Relaxed structures from a DFT study of the aqueous cleavage of the Si-O bond of Si(OH)3-OGa(OH)2(H2O) (a cluster model of a silicate of Ga) by HF; 3 further explicit waters

They can include metastable forms and fragments. Learned potentials proposed many of the starting structures.

The reactants' complex (1 F, 1 Ga, 14 H, 10 O and 1 Si atoms, singlet), relaxed in B3LYP-D4 in a continuum of water:
27
pbc="F F F"
O -2.023 1.148 -2.976
Ga -0.751 0.675 -1.775
O 0.967 1.444 -2.183
O -1.21 1.532 -0.116
O -0.401 -1.081 -1.468
Si 0.265 -1.997 -0.314
O 1.845 -1.638 -0.086
O -0.563 -1.87 1.102
O 0.135 -3.587 -0.711
F 2.563 0.864 -0.476
O 0.943 1.739 1.358
O 0.537 -0.406 3.033
O -2.699 -0.145 1.181
H -2.004 0.582 -3.763
H 0.971 2.399 -2.363
H -0.403 1.681 0.479
H -1.856 0.95 0.415
H 2.148 -0.703 -0.227
H -0.112 -1.387 1.852
H 0.451 -3.858 -1.586
H 1.72 1.228 -1.456
H 1.189 2.614 1.694
H 1.655 1.469 0.715
H 1.391 -0.734 3.353
H 0.749 0.41 2.519
H -3.46 -0.439 0.655
H -2.048 -0.888 1.143

The products' complex (1 F, 1 Ga, 14 H, 10 O and 1 Si atoms, singlet), relaxed in B3LYP-D4 in a continuum of water:
27
pbc="F F F"
O -2.14 -0.843 1.597
Ga -1.656 -0.041 0.011
O -0.288 1.191 0.658
O -2.881 0.964 -0.928
O -0.829 -1.228 -1.147
Si 2.493 -1.148 0.378
O 3.714 -2.107 0.867
O 1.693 -0.395 1.58
O 1.563 -2.064 -0.562
F 3.115 0.082 -0.464
O -0.037 -1.668 3.036
O 0.617 2.611 -1.304
O -1.49 2.141 -2.928
H -2.826 -1.517 1.478
H 0.099 1.771 -0.088
H -3.365 1.586 -0.364
H -1.946 2.932 -3.254
H 4.41 -1.746 1.436
H 1.091 -0.943 2.185
H 0.632 -1.742 -0.802
H -0.101 2.485 -1.982
H -0.844 -0.909 -2.063
H -0.859 -1.431 2.519
H 0.48 0.708 1.067
H 1.404 2.184 -1.677
H 0.035 -2.633 2.979
H -2.084 1.76 -2.228

An intermediate (1 F, 1 Ga, 14 H, 10 O and 1 Si atoms, singlet), relaxed in B3LYP-D4 in a continuum of water:
27
pbc="F F F"
O 1.462 -2.211 -2.329
Ga 0.816 -0.926 -1.19
O 1.089 0.951 -1.733
O -1.028 -0.819 -2.12
O 0.01 -1.137 0.428
Si -0.061 -0.351 1.857
O 0.179 1.327 1.899
O -1.796 -0.167 1.787
O -0.134 -1.206 3.296
F 1.812 -0.47 2.03
O -2.637 0.582 -0.588
O 2.725 -0.781 -0.329
O -0.581 2.441 -0.496
H 0.778 -2.513 -2.945
H 1.982 1.277 -1.531
H -1.018 -0.435 -3.012
H -1.702 -0.294 -1.586
H 1.109 1.567 2.023
H -2.18 0.317 2.532
H 0.741 -1.434 3.642
H 3.255 -1.586 -0.448
H -3.601 0.545 -0.677
H -2.411 0.282 0.347
H 0.424 1.601 -1.281
H 2.537 -0.698 0.651
H -1.434 1.976 -0.647
H -0.334 2.164 0.422

An intermediate (1 F, 1 Ga, 14 H, 10 O and 1 Si atoms, singlet), relaxed in B3LYP-D4 in a continuum of water:
27
pbc="F F F"
O -2.034 -1.321 2.338
Ga -1.36 -0.191 1.079
O -0.455 1.346 1.868
O -2.64 0.724 0.118
O -0.104 -0.922 -0.126
Si 1.555 -1.448 0.36
O 2.18 -0.055 -0.349
O 1.379 -2.805 -0.596
O 0.962 -1.391 1.927
F 3.113 -1.936 0.901
O -0.405 -0.27 -2.661
O 0.869 2.322 -0.054
O -1.311 2.122 -1.735
H -1.311 -1.856 2.701
H 0.158 2.358 -0.738
H -3.303 0.137 -0.274
H -1.916 1.682 -1.073
H 3.144 0.017 -0.291
H 2.163 -3.372 -0.611
H 1.606 -1.572 2.625
H 1.389 1.505 -0.26
H -0.243 -0.715 -1.099
H -1.11 -0.762 -3.108
H 0.144 1.11 2.596
H 0.119 1.827 1.141
H -0.768 0.639 -2.521
H -1.821 2.828 -2.158
